Relaxed point defects in Ca8Ta16O31 (Cm)

Each is one defect in a periodic cell, named by the atoms that it adds and removes. Nearby atoms may have rearranged, and its site needn't be the most stable one. Unless it was free, the lattice is the bulk crystal's, which may come from another functional.

One interstitial O atom (Ca16O63Ta32, charge -2), loosely relaxed in r2SCAN:
111
Lattice="10.0637 0 0.0005 0 11.6274 0 0.0006 0 11.9421" pbc="T T T"
Ca 0.972 5.804 0.044
Ca 5.996 11.621 0.027
Ca 6.013 5.806 0.052
O 2.571 0.013 1.594
O 7.588 0.012 1.639
O 0.033 1.501 1.592
O 5.082 1.494 1.62
O 5.078 4.348 1.645
O 0.039 4.351 1.637
O 0.042 7.292 1.636
O 5.082 7.293 1.645
O 0.03 10.147 1.589
O 5.082 10.147 1.622
O 2.589 2.94 1.68
O 7.615 2.932 1.693
O 2.562 5.825 1.673
O 7.594 5.823 1.684
O 2.591 8.707 1.68
O 7.617 8.716 1.695
Ta 4.241 0.009 2.917
Ta 9.265 0.012 2.897
Ta 1.736 1.462 2.922
Ta 1.736 10.186 2.914
Ta 6.769 1.463 2.97
Ta 4.238 2.913 3.012
Ta 9.267 2.919 3.009
Ta 1.736 4.369 2.986
Ta 6.771 4.369 2.999
Ta 4.238 5.823 2.955
Ta 9.273 5.825 2.957
Ta 1.735 7.279 2.989
Ta 6.772 7.277 2.999
Ta 4.24 8.732 3.012
Ta 9.27 8.727 3.009
Ta 6.772 10.184 2.973
O 2.579 0.011 4.153
O 7.637 0.012 4.239
O 0.04 10.222 4.244
O 0.046 1.434 4.265
O 5.062 1.435 4.297
O 2.558 2.893 4.281
O 7.593 2.905 4.3
O 0.053 4.383 4.336
O 5.073 4.382 4.339
O 2.588 5.822 4.272
O 7.629 5.824 4.292
O 0.055 7.272 4.325
O 5.073 7.26 4.34
O 7.595 8.742 4.302
O 2.565 8.759 4.272
O 5.063 10.21 4.302
Ca 0.987 2.798 5.935
Ca 5.986 2.832 5.936
Ca 5.991 8.794 5.939
Ca 4.069 5.81 6.033
Ca 9.171 5.853 6.028
Ca 1.087 9.063 5.971
Ca 9.231 11.616 6.016
Ca 3.645 0.005 6.16
O 1.483 11.409 6.651
O 4.971 1.471 7.62
O 9.933 1.553 7.602
O 4.993 4.322 7.611
O 10.022 4.313 7.601
O 2.474 5.789 7.64
O 4.994 7.262 7.622
O 10.019 7.272 7.637
O 9.856 9.988 7.649
O 4.961 10.115 7.621
O 7.499 11.596 7.625
O 2.475 2.882 7.677
O 7.476 2.896 7.674
O 2.479 8.679 7.706
O 7.463 8.673 7.697
Ta 0.875 11.58 8.69
Ta 8.324 1.428 8.948
Ta 8.328 4.344 8.95
Ta 0.791 5.785 8.915
Ta 5.843 5.787 8.917
Ta 5.819 11.607 8.905
Ta 3.316 1.417 8.995
Ta 0.803 2.877 8.985
Ta 5.834 2.894 8.998
Ta 3.297 4.337 8.964
Ta 3.297 7.234 8.977
Ta 8.325 7.229 8.971
Ta 0.79 8.687 9.005
Ta 5.824 8.684 9.01
Ta 8.304 10.143 8.973
Ta 3.312 10.165 8.989
O 2.445 5.78 10.25
O 2.418 11.599 10.216
O 7.477 11.611 10.236
O 5.016 1.401 10.328
O 10.036 1.4 10.258
O 2.441 2.905 10.298
O 7.5 2.89 10.283
O 5.005 4.373 10.317
O 10.022 4.371 10.305
O 7.485 5.779 10.266
O 4.998 7.201 10.326
O 10.018 7.195 10.324
O 2.443 8.673 10.306
O 7.482 8.682 10.309
O 5.001 10.186 10.328
O 10.04 10.189 10.262
Ca 4.066 2.898 11.871
Ca 9.106 2.895 11.863
Ca 4.069 8.704 11.878
Ca 9.109 8.712 11.873
Ca 0.941 11.626 11.893

One interstitial O atom (Ca16O63Ta32, charge -4), loosely relaxed in r2SCAN:
111
Lattice="10.0637 0 0.0005 0 11.6274 0 0.0006 0 11.9421" pbc="T T T"
Ca 0.959 0.009 0.047
Ca 6.02 0.053 0.021
Ca 0.974 5.864 0.018
O 0.048 1.492 1.641
O 5.067 1.495 1.649
O 0.05 4.347 1.641
O 5.067 4.34 1.633
O 7.595 5.808 1.636
O 0.05 7.299 1.626
O 5.061 7.302 1.629
O 0.051 10.162 1.625
O 5.067 10.169 1.644
O 2.562 0.011 1.681
O 7.593 0.019 1.659
O 2.588 2.913 1.711
O 7.619 2.909 1.695
O 2.557 5.82 1.671
O 2.596 8.732 1.714
O 7.612 8.733 1.656
Ta 9.268 0.009 2.938
Ta 4.238 5.825 2.942
Ta 9.268 5.821 2.941
Ta 6.763 7.273 2.945
Ta 4.239 0.008 2.962
Ta 1.737 1.46 3
Ta 6.766 1.463 2.985
Ta 4.234 2.915 3.036
Ta 9.271 2.915 3.021
Ta 1.735 4.369 2.995
Ta 6.766 4.368 2.966
Ta 1.734 7.279 2.992
Ta 4.241 8.733 3.043
Ta 9.265 8.725 2.984
Ta 1.74 10.179 2.992
Ta 6.762 10.178 2.966
O 7.612 0.007 4.241
O 7.61 5.818 4.221
O 7.587 8.71 4.204
O 2.591 0.007 4.296
O 0.038 1.435 4.322
O 5.083 1.438 4.346
O 2.551 2.917 4.317
O 7.592 2.922 4.3
O 0.036 4.384 4.325
O 5.081 4.4 4.323
O 2.594 5.825 4.273
O 0.024 7.255 4.301
O 5.092 7.253 4.298
O 2.537 8.727 4.322
O 0.039 10.203 4.286
O 5.091 10.208 4.319
Ca 0.94 2.897 5.974
Ca 6.018 2.942 5.968
Ca 4.114 5.95 6.047
Ca 0.814 8.744 5.973
Ca 8.933 5.785 6.141
Ca 9.016 11.47 6.058
Ca 4.125 11.563 6.067
Ca 6.393 8.609 6.179
O 8.265 9.476 6.799
O 7.185 6.659 7.085
O 5.005 4.385 7.546
O 7.445 0.166 7.629
O 4.985 1.53 7.599
O 10.044 1.503 7.644
O 10.034 4.315 7.635
O 2.479 5.85 7.631
O 0.002 7.31 7.586
O 0.263 10.294 7.631
O 2.469 2.941 7.675
O 7.516 2.935 7.711
O 4.877 7.418 7.676
O 2.458 8.771 7.723
O 4.96 10.164 7.672
Ta 5.903 5.912 8.803
Ta 8.234 7.337 8.799
Ta 8.294 10.142 8.759
Ta 5.819 0.04 8.929
Ta 0.85 0.053 8.95
Ta 3.325 4.408 8.945
Ta 0.785 5.835 8.914
Ta 3.311 1.492 8.968
Ta 8.334 1.472 8.991
Ta 0.827 2.935 9.022
Ta 5.861 2.963 9.007
Ta 3.277 7.305 9
Ta 0.81 8.764 9.002
Ta 3.29 10.228 9.02
Ta 8.349 4.384 9.05
Ta 5.788 8.774 9.106
O 7.48 0.002 10.227
O 7.497 5.927 10.223
O 2.473 0.069 10.322
O 4.999 1.477 10.326
O 2.501 2.959 10.298
O 5.01 4.434 10.295
O 2.457 5.832 10.251
O 10.015 7.272 10.278
O 7.51 8.784 10.261
O 10.016 10.232 10.288
O 10.049 1.452 10.353
O 7.444 2.886 10.359
O 0.044 4.445 10.364
O 4.988 7.221 10.354
O 2.437 8.749 10.35
O 4.97 10.328 10.396
Ca 9.086 8.74 11.802
Ca 4.089 2.947 11.873
Ca 9.108 2.958 11.857
Ca 6.002 5.83 11.914
Ca 4.09 8.755 11.882

Ca in place of one Ta atom (Ca17O62Ta31, charge +1), loosely relaxed in r2SCAN:
110
Lattice="10.0637 0 0.0005 0 11.6274 0 0.0006 0 11.9421" pbc="T T T"
Ca 6.014 0.011 0.045
Ca 0.972 5.812 0.051
Ca 5.998 5.814 0.051
Ca 0.965 11.607 0.056
O 0.045 1.481 1.643
O 5.075 1.479 1.638
O 0.042 4.334 1.638
O 5.072 4.331 1.633
O 0.039 7.295 1.639
O 5.071 7.299 1.636
O 0.039 10.14 1.643
O 5.074 10.149 1.638
O 2.562 -0.001 1.671
O 7.597 -0.001 1.665
O 2.586 2.904 1.703
O 7.622 2.907 1.7
O 2.561 5.815 1.66
O 7.59 5.816 1.665
O 2.585 8.723 1.703
O 7.611 8.721 1.709
Ta 4.237 0.002 2.945
Ta 9.268 0 2.942
Ta 4.234 5.813 2.936
Ta 9.264 5.814 2.942
Ta 1.741 1.453 2.987
Ta 6.771 1.455 2.982
Ta 4.236 2.906 3.021
Ta 9.27 2.907 3.026
Ta 1.737 4.36 2.981
Ta 6.767 4.358 2.98
Ta 1.735 7.268 2.982
Ta 6.764 7.267 2.984
Ta 4.235 8.723 3.026
Ta 9.264 8.719 3.029
Ta 1.738 10.175 2.987
Ta 6.767 10.176 2.987
O 2.591 0.001 4.278
O 7.618 0.002 4.266
O 0.042 1.427 4.329
O 5.078 1.429 4.328
O 2.563 2.911 4.303
O 7.598 2.907 4.299
O 0.04 4.395 4.331
O 5.073 4.387 4.323
O 2.583 5.814 4.259
O 7.609 5.813 4.269
O 0.04 7.237 4.33
O 5.068 7.236 4.327
O 2.563 8.717 4.302
O 7.59 8.72 4.307
O 0.04 10.201 4.328
O 5.074 10.205 4.338
Ca 0.967 2.915 5.913
Ca 6.02 2.909 5.917
Ca 0.97 8.733 5.905
Ca 5.991 8.703 5.913
Ca 4.1 0.009 6.016
Ca 9.119 0 5.994
Ca 4.059 5.795 5.999
Ca 9.085 5.822 5.996
O 0.032 1.433 7.645
O 5.137 1.479 7.597
O 4.997 4.323 7.629
O 9.977 4.348 7.608
O 2.46 5.834 7.638
O 4.987 7.278 7.614
O 9.986 7.301 7.593
O 4.97 10.149 7.63
O 9.995 10.116 7.601
O 7.551 0.004 7.65
O 7.532 2.933 7.678
O 2.365 3.025 7.696
O 2.435 8.68 7.679
O 7.469 8.707 7.677
Ta 5.905 0.032 8.895
Ta 8.317 4.389 8.948
Ta 0.76 5.83 8.895
Ta 5.827 5.8 8.903
Ta 3.299 7.251 8.949
Ta 8.307 7.262 8.945
Ta 3.234 10.076 8.945
Ta 0.769 11.543 8.907
Ca 3.289 1.399 8.988
Ta 8.373 1.458 8.962
Ta 5.899 2.917 8.987
Ta 0.795 2.995 9.012
Ta 3.244 4.4 8.957
Ta 0.765 8.697 8.981
Ta 5.811 8.725 8.987
Ta 8.324 10.143 8.95
O 7.518 -0.001 10.212
O 2.429 5.846 10.211
O 7.466 5.824 10.238
O 2.36 11.459 10.233
O 0.009 1.424 10.288
O 5.145 1.438 10.294
O 7.538 2.924 10.264
O 2.405 3.06 10.292
O 5 4.38 10.274
O 9.989 4.438 10.298
O 4.99 7.242 10.286
O 9.995 7.228 10.286
O 2.443 8.67 10.258
O 7.481 8.712 10.267
O 4.973 10.236 10.256
O 9.996 10.162 10.29
Ca 4.064 2.897 11.876
Ca 9.122 2.906 11.906
Ca 4.064 8.738 11.898
Ca 9.079 8.701 11.906

Ca in place of one Ta atom (Ca17O62Ta31, charge -1, atomic moments summing to 1.4 μB), loosely relaxed in r2SCAN:
110
Lattice="10.0637 0 0.0005 0 11.6274 0 0.0006 0 11.9421" pbc="T T T"
Ca 5.969 0.003 0.048
Ca 0.988 0.023 0.084
Ca 0.971 5.791 0.054
Ca 6.012 5.817 0.05
O 5.075 1.485 1.632
O 9.946 1.468 1.608
O 5.091 4.356 1.635
O 0.039 7.293 1.638
O 5.093 7.296 1.63
O 5.091 10.12 1.628
O 2.616 11.465 1.632
O 7.578 2.924 1.706
O 2.641 3.062 1.689
O 0.039 4.323 1.659
O 7.602 5.817 1.67
O 2.571 5.854 1.665
O 2.598 8.678 1.706
O 7.627 8.712 1.704
O 0.035 10.154 1.652
O 7.553 11.614 1.665
Ta 9.196 0.007 2.939
Ta 4.254 5.83 2.945
Ta 4.244 11.617 2.948
Ca 1.735 1.448 2.991
Ta 6.731 1.455 2.988
Ta 4.239 2.913 3.035
Ta 9.198 2.902 3.033
Ta 1.789 4.405 2.995
Ta 6.753 4.373 2.992
Ta 9.272 5.811 2.953
Ta 1.733 7.267 2.987
Ta 6.781 7.266 2.99
Ta 4.256 8.702 3.029
Ta 9.273 8.723 3.029
Ta 1.792 10.124 2.982
Ta 6.753 10.16 2.986
O 7.554 2.918 4.309
O 0.035 4.385 4.33
O 5.089 4.415 4.346
O 7.624 5.82 4.285
O 2.595 5.858 4.267
O 0.042 7.244 4.342
O 5.091 7.236 4.343
O 2.575 8.679 4.307
O 7.603 8.717 4.31
O 0.041 10.216 4.313
O 5.094 10.176 4.347
O 2.64 11.464 4.302
O 7.578 11.611 4.266
O 5.08 1.421 4.351
O 9.943 1.437 4.365
O 2.616 3.068 4.351
Ca 0.984 2.872 5.889
Ca 5.974 2.919 5.924
Ca 6.01 8.701 5.926
Ca 0.978 8.758 5.919
Ca 9.077 0.015 6.005
Ca 4.055 5.8 6.009
Ca 9.114 5.807 6.017
Ca 4.075 11.615 6.003
O 4.981 1.493 7.61
O 10.023 1.466 7.618
O 4.989 4.345 7.615
O 10.016 4.32 7.603
O 2.467 5.815 7.633
O 4.993 7.282 7.612
O 10.017 7.31 7.603
O 4.984 10.13 7.609
O 10.023 10.16 7.614
O 7.496 11.626 7.636
O 2.454 2.902 7.676
O 7.483 2.909 7.673
O 2.457 8.723 7.674
O 7.49 8.719 7.678
Ta 0.81 0.001 8.912
Ta 5.818 -0.001 8.904
Ta 8.327 4.363 8.949
Ta 0.789 5.813 8.903
Ta 5.844 5.814 8.907
Ta 3.291 1.448 8.951
Ta 8.324 1.451 8.957
Ta 0.798 2.898 8.986
Ta 5.83 2.916 8.991
Ta 3.293 4.362 8.957
Ta 3.296 7.265 8.957
Ta 8.328 7.262 8.951
Ta 0.801 8.73 8.991
Ta 5.833 8.713 8.993
Ta 3.293 10.181 8.95
Ta 8.327 10.179 8.961
O 2.452 0.001 10.246
O 7.468 0 10.234
O 2.441 5.813 10.231
O 7.488 5.812 10.245
O 4.988 1.42 10.289
O 10.029 1.429 10.294
O 2.465 2.905 10.273
O 7.495 2.908 10.274
O 4.999 4.391 10.297
O 10.022 4.39 10.29
O 4.999 7.239 10.301
O 10.024 7.232 10.296
O 2.466 8.721 10.277
O 7.501 8.717 10.28
O 4.989 10.205 10.291
O 10.033 10.202 10.303
Ca 4.064 2.916 11.913
Ca 9.084 2.894 11.905
Ca 4.064 8.736 11.898
Ca 9.108 8.724 11.897

Ca in place of one Ta atom (Ca17O62Ta31, charge -3), loosely relaxed in r2SCAN:
110
Lattice="10.0637 0 0.0005 0 11.6274 0 0.0006 0 11.9421" pbc="T T T"
Ca 0.952 0.001 0.116
Ca 5.937 0.001 0.055
Ca 0.969 5.815 0.059
Ca 6.016 5.815 0.066
O 2.597 0.002 1.648
O 7.429 0.001 1.619
O 5.031 1.495 1.612
O 0.128 1.618 1.559
O 5.07 4.342 1.623
O 0.045 4.368 1.619
O 2.567 5.815 1.65
O 0.045 7.261 1.619
O 5.07 7.287 1.623
O 0.126 10.012 1.56
O 5.032 10.134 1.613
O 2.6 2.941 1.687
O 7.598 2.94 1.694
O 7.596 5.815 1.663
O 2.6 8.688 1.687
O 7.598 8.69 1.694
Ta 4.224 0.001 2.947
Ca 9.263 0.001 2.865
Ta 4.234 5.814 2.94
Ta 1.744 1.457 2.985
Ta 6.752 1.457 2.987
Ta 4.227 2.91 3.026
Ta 9.265 2.919 3.027
Ta 1.737 4.364 2.984
Ta 6.767 4.361 2.987
Ta 9.274 5.815 2.953
Ta 1.737 7.265 2.984
Ta 6.767 7.268 2.987
Ta 4.227 8.719 3.026
Ta 9.265 8.711 3.027
Ta 1.745 10.172 2.984
Ta 6.753 10.171 2.986
O 2.596 0.001 4.288
O 7.473 0 4.315
O 2.582 2.945 4.326
O 7.581 2.939 4.313
O 5.069 4.398 4.342
O 2.59 5.814 4.272
O 7.612 5.815 4.288
O 5.068 7.23 4.343
O 2.583 8.683 4.326
O 7.582 8.69 4.314
O 5.035 1.441 4.363
O 0.091 1.523 4.378
O 0.056 4.422 4.365
O 0.056 7.207 4.365
O 0.091 10.106 4.378
O 5.036 10.188 4.362
Ca 9.094 0 5.865
Ca 0.979 2.917 5.894
Ca 6.004 2.898 5.89
Ca 0.979 8.712 5.894
Ca 6.004 8.73 5.891
Ca 4.075 0.001 5.99
Ca 4.066 5.814 5.992
Ca 9.107 5.815 6
O 7.514 0.001 7.619
O 4.985 1.494 7.601
O 10.029 1.467 7.611
O 4.996 4.347 7.605
O 10.016 4.328 7.608
O 2.474 5.815 7.626
O 4.997 7.282 7.606
O 10.017 7.302 7.608
O 4.985 10.136 7.601
O 10.028 10.163 7.61
O 2.463 2.904 7.674
O 7.492 2.917 7.665
O 2.465 8.726 7.674
O 7.491 8.713 7.665
Ta 0.811 0.002 8.902
Ta 5.829 0.002 8.891
Ta 3.296 1.448 8.946
Ta 8.332 1.45 8.942
Ta 0.794 5.815 8.902
Ta 5.85 5.815 8.904
Ta 8.331 7.264 8.948
Ta 3.297 10.183 8.947
Ta 8.332 10.181 8.941
Ta 0.803 2.898 8.982
Ta 5.838 2.917 8.98
Ta 3.3 4.364 8.951
Ta 8.333 4.364 8.95
Ta 3.301 7.267 8.951
Ta 0.804 8.733 8.982
Ta 5.837 8.714 8.98
O 2.453 0.001 10.246
O 7.471 0.001 10.214
O 2.449 5.815 10.226
O 7.489 5.814 10.247
O 4.992 1.427 10.276
O 10.029 1.427 10.28
O 2.472 2.908 10.269
O 7.504 2.906 10.265
O 5.005 4.388 10.294
O 10.03 4.392 10.286
O 5.005 7.24 10.294
O 10.028 7.236 10.285
O 2.472 8.721 10.269
O 7.506 8.722 10.263
O 4.994 10.201 10.276
O 10.03 10.201 10.28
Ca 4.066 2.905 11.91
Ca 9.116 2.898 11.93
Ca 4.065 8.724 11.91
Ca 9.117 8.731 11.931

Ca in place of one Ta atom (Ca17O62Ta31, charge -2, atomic moments summing to 0.7 μB), loosely relaxed in r2SCAN:
110
Lattice="10.0637 0 0.0005 0 11.6274 0 0.0006 0 11.9421" pbc="T T T"
Ca 5.936 0 0.042
Ca 0.962 0.001 0.092
Ca 0.971 5.816 0.051
Ca 6.016 5.815 0.057
O 7.412 0.004 1.647
O 5.032 1.494 1.627
O 0.13 1.622 1.584
O 5.075 4.341 1.629
O 0.043 4.369 1.628
O 0.043 7.262 1.628
O 5.074 7.288 1.63
O 0.131 10.009 1.579
O 5.033 10.136 1.626
O 2.577 0 1.658
O 2.602 2.939 1.695
O 7.606 2.924 1.702
O 2.569 5.815 1.652
O 7.594 5.813 1.667
O 2.603 8.689 1.695
O 7.604 8.699 1.699
Ca 9.265 11.622 2.85
Ta 4.238 5.814 2.942
Ta 4.213 0 2.95
Ta 1.745 1.476 2.985
Ta 6.732 1.453 2.99
Ta 4.229 2.916 3.027
Ta 9.274 2.931 3.026
Ta 1.74 4.371 2.984
Ta 6.769 4.359 2.988
Ta 9.271 5.816 2.952
Ta 1.74 7.259 2.984
Ta 6.769 7.268 2.988
Ta 4.23 8.715 3.028
Ta 9.268 8.701 3.026
Ta 1.747 10.153 2.985
Ta 6.738 10.171 2.989
O 2.58 0 4.284
O 7.464 0.003 4.294
O 2.578 2.942 4.318
O 7.586 2.924 4.309
O 5.072 4.396 4.339
O 2.592 5.815 4.272
O 7.612 5.814 4.286
O 5.071 7.231 4.339
O 2.579 8.686 4.318
O 7.586 8.7 4.311
O 5.033 1.442 4.354
O 0.095 1.535 4.351
O 0.053 4.418 4.353
O 0.053 7.212 4.353
O 0.097 10.098 4.356
O 5.035 10.188 4.355
Ca 9.089 0 5.877
Ca 0.98 2.92 5.906
Ca 6.005 2.903 5.903
Ca 0.981 8.71 5.905
Ca 6.005 8.726 5.902
Ca 4.066 0 6.001
Ca 4.069 5.815 6
Ca 9.101 5.816 6.009
O 7.516 0.001 7.614
O 4.986 1.495 7.599
O 10.029 1.466 7.603
O 4.998 4.347 7.606
O 10.017 4.327 7.605
O 2.474 5.815 7.626
O 4.999 7.283 7.606
O 10.018 7.304 7.605
O 4.985 10.135 7.599
O 10.028 10.164 7.603
O 2.464 2.905 7.673
O 7.493 2.916 7.666
O 2.466 8.725 7.673
O 7.492 8.714 7.666
Ta 0.812 0.002 8.898
Ta 5.83 0.001 8.888
Ta 3.296 1.447 8.945
Ta 8.333 1.449 8.941
Ta 8.333 4.364 8.95
Ta 0.795 5.815 8.9
Ta 5.851 5.815 8.904
Ta 8.332 7.265 8.948
Ta 3.296 10.184 8.945
Ta 8.333 10.182 8.941
Ta 0.803 2.897 8.982
Ta 5.838 2.917 8.982
Ta 3.301 4.364 8.951
Ta 3.301 7.267 8.951
Ta 0.804 8.734 8.982
Ta 5.838 8.714 8.982
O 2.453 0.001 10.246
O 7.472 0.001 10.216
O 2.449 5.815 10.226
O 7.491 5.814 10.247
O 4.992 1.425 10.278
O 10.031 1.425 10.283
O 2.472 2.907 10.27
O 7.505 2.905 10.266
O 5.006 4.389 10.294
O 10.03 4.392 10.287
O 5.006 7.24 10.294
O 10.03 7.236 10.285
O 2.471 8.722 10.27
O 7.507 8.723 10.265
O 4.993 10.203 10.278
O 10.031 10.204 10.282
Ca 4.067 2.909 11.902
Ca 9.116 2.904 11.918
Ca 4.067 8.72 11.902
Ca 9.116 8.725 11.918

Ca in place of one O atom (Ca17O61Ta32, charge +2), loosely relaxed in r2SCAN:
110
Lattice="10.0637 0 0.0005 0 11.6274 0 0.0006 0 11.9421" pbc="T T T"
Ca 3.253 4.174 0.04
Ca 6.096 5.984 0.048
Ca 1.043 0.017 0.06
Ca 5.933 2.424 0.114
Ca 0.73 5.891 0.055
O 5.076 4.306 1.542
O 0.023 4.32 1.646
O 2.518 5.781 1.6
O 5.053 7.304 1.645
O 0.041 1.459 1.66
O 2.551 2.873 1.712
O 7.608 2.855 1.661
O 7.602 5.811 1.674
O 0.01 7.301 1.67
O 2.548 8.706 1.738
O 7.594 8.761 1.671
O 0.037 10.141 1.663
O 5.063 10.111 1.693
O 2.563 11.598 1.715
O 7.555 11.612 1.705
Ta 4.222 5.798 2.928
Ta 1.732 1.431 3.006
Ta 6.743 1.419 3.03
Ta 4.224 2.87 3.012
Ta 9.256 2.885 3.033
Ta 1.711 4.339 3
Ta 6.752 4.343 2.969
Ta 9.245 5.799 2.969
Ta 1.713 7.248 2.999
Ta 6.751 7.261 2.992
Ta 9.247 8.717 3.048
Ta 1.723 10.158 3.024
Ta 6.744 10.165 3.044
Ta 4.234 11.616 2.961
Ta 9.257 11.613 2.967
Ta 4.215 8.702 3.056
O 2.576 5.79 4.25
O 0.026 1.418 4.338
O 2.553 2.896 4.306
O 7.573 2.909 4.297
O 0.017 4.372 4.34
O 5.062 4.366 4.298
O 7.586 5.795 4.271
O 0.022 7.22 4.345
O 5.062 7.21 4.329
O 2.541 8.682 4.323
O 7.578 8.693 4.323
O 2.583 11.619 4.296
O 7.609 11.61 4.303
O 5.056 1.421 4.37
O 0.023 10.185 4.351
O 5.052 10.187 4.369
Ca 0.964 2.879 5.936
Ca 5.999 2.912 5.931
Ca 0.959 8.716 5.944
Ca 4.047 5.806 6.011
Ca 9.068 5.8 6.042
Ca 5.995 8.693 5.959
Ca 9.081 11.617 6.04
Ca 4.057 11.621 6.052
O 4.984 1.476 7.627
O 10.022 1.459 7.629
O 5.005 4.35 7.613
O 10.009 4.315 7.622
O 2.465 5.808 7.646
O 4.99 7.267 7.641
O 10.001 7.294 7.628
O 4.989 10.125 7.644
O 10.018 10.148 7.628
O 2.46 2.878 7.677
O 7.499 2.909 7.697
O 2.459 8.703 7.692
O 7.482 8.709 7.72
O 7.49 11.622 7.669
Ta 3.301 4.342 8.935
Ta 0.789 5.799 8.914
Ta 5.84 5.807 8.931
Ta 0.822 11.617 8.911
Ta 5.814 11.625 8.948
Ta 3.303 1.44 8.981
Ta 8.331 1.443 8.977
Ta 0.803 2.886 8.991
Ta 5.826 2.907 8.976
Ta 8.33 4.358 8.977
Ta 3.29 7.249 8.979
Ta 8.322 7.26 8.982
Ta 0.797 8.723 8.991
Ta 5.821 8.701 9.02
Ta 3.29 10.17 8.963
Ta 8.332 10.179 8.98
O 2.456 11.608 10.246
O 7.491 0.023 10.273
O 4.994 1.439 10.265
O 10.05 1.408 10.304
O 2.47 2.913 10.274
O 4.999 4.352 10.349
O 10.033 4.389 10.313
O 2.435 5.753 10.297
O 7.501 5.805 10.265
O 4.979 7.231 10.33
O 10.021 7.227 10.3
O 2.434 8.705 10.283
O 4.968 10.166 10.323
O 10.047 10.204 10.311
O 7.482 2.897 10.354
O 7.497 8.748 10.38
Ca 9.25 2.872 11.893
Ca 3.925 8.72 11.917
Ca 9.274 8.71 11.908
Ca 6.612 10.443 11.926

Ca in place of one O atom (Ca17O61Ta32, charge -2), loosely relaxed in r2SCAN:
110
Lattice="10.0637 0 0.0005 0 11.6274 0 0.0006 0 11.9421" pbc="T T T"
Ca 6.209 0.017 0.016
Ca 0.288 11.609 0.007
O 5.052 1.463 1.597
O 0.027 4.341 1.64
O 5.071 4.344 1.614
O 2.547 5.812 1.644
O 0.024 7.278 1.639
O 5.07 7.281 1.615
O 5.047 10.166 1.592
O 2.472 11.625 1.617
O 10.047 1.5 1.671
O 2.573 2.904 1.667
O 7.606 2.897 1.697
O 7.588 5.811 1.653
O 2.568 8.718 1.669
O 7.6 8.721 1.697
O 10.043 10.112 1.673
O 7.63 11.624 1.689
Ta 4.221 5.811 2.921
Ta 9.254 5.808 2.949
Ta 4.214 11.626 2.924
Ta 6.747 1.449 2.983
Ta 1.709 1.457 2.963
Ta 4.221 2.899 2.991
Ta 9.248 2.911 3.032
Ta 1.724 4.356 2.967
Ta 6.753 4.357 2.969
Ta 1.721 7.264 2.968
Ta 6.751 7.261 2.972
Ta 4.218 8.724 2.992
Ta 9.243 8.705 3.033
Ta 1.707 10.165 2.964
Ta 6.745 10.17 2.981
Ta 9.251 11.622 2.994
O 2.577 5.811 4.24
O 2.562 11.625 4.238
O 0.033 1.434 4.335
O 5.048 1.428 4.303
O 2.552 2.9 4.271
O 7.57 2.909 4.293
O 0.033 4.384 4.323
O 5.055 4.38 4.297
O 7.592 5.807 4.261
O 0.029 7.229 4.324
O 5.052 7.244 4.296
O 2.547 8.721 4.272
O 7.564 8.714 4.292
O 0.03 10.185 4.335
O 5.047 10.197 4.298
O 7.589 11.624 4.286
Ca 0.972 2.896 5.944
Ca 6.004 2.918 5.936
Ca 0.954 8.724 5.939
Ca 5.991 8.707 5.937
Ca 4.027 0.018 6.045
Ca 4.063 5.821 6.006
Ca 9.133 0.002 6.081
Ca 9.033 5.789 6.065
O 5.069 1.51 7.534
O 5.016 4.357 7.547
O 5.018 10.158 7.533
O 7.504 0.008 7.619
O 10.04 1.499 7.607
O 7.528 2.912 7.648
O 2.456 2.982 7.617
O 10.032 4.309 7.582
O 2.459 5.817 7.582
O 4.967 7.325 7.56
O 10.01 7.293 7.567
O 2.43 8.656 7.618
O 7.472 8.756 7.643
O 10.002 10.112 7.595
Ta 5.872 5.854 8.831
Ta 5.784 0.025 8.891
Ta 3.338 1.503 8.884
Ta 8.345 1.455 8.941
Ta 3.317 4.393 8.91
Ta 0.787 5.801 8.881
Ta 3.291 7.256 8.913
Ta 8.302 7.261 8.887
Ta 3.263 10.147 8.881
Ta 8.314 10.169 8.934
Ta 0.846 2.893 8.98
Ta 5.875 2.942 8.972
Ta 8.361 4.355 8.956
Ta 0.794 8.714 8.975
Ta 5.815 8.74 8.97
Ta 0.867 11.591 8.954
O 7.514 0.003 10.22
O 2.464 5.816 10.213
O 7.498 5.832 10.216
O 9.995 1.487 10.313
O 7.499 2.895 10.293
O 2.504 2.979 10.251
O 0.006 4.403 10.306
O 5.034 4.422 10.267
O 5.014 7.217 10.263
O 10.03 7.201 10.288
O 2.474 8.667 10.252
O 7.478 8.705 10.263
O 9.954 10.111 10.312
O 5.003 1.422 10.365
O 4.944 10.227 10.373
Ca 3.349 11.619 11.473
Ca 4.096 3.055 11.827
Ca 4.076 8.553 11.838
Ca 9.064 8.578 11.849
Ca 9.094 3.015 11.858
Ca 0.986 5.808 11.937
Ca 6.035 5.812 11.924
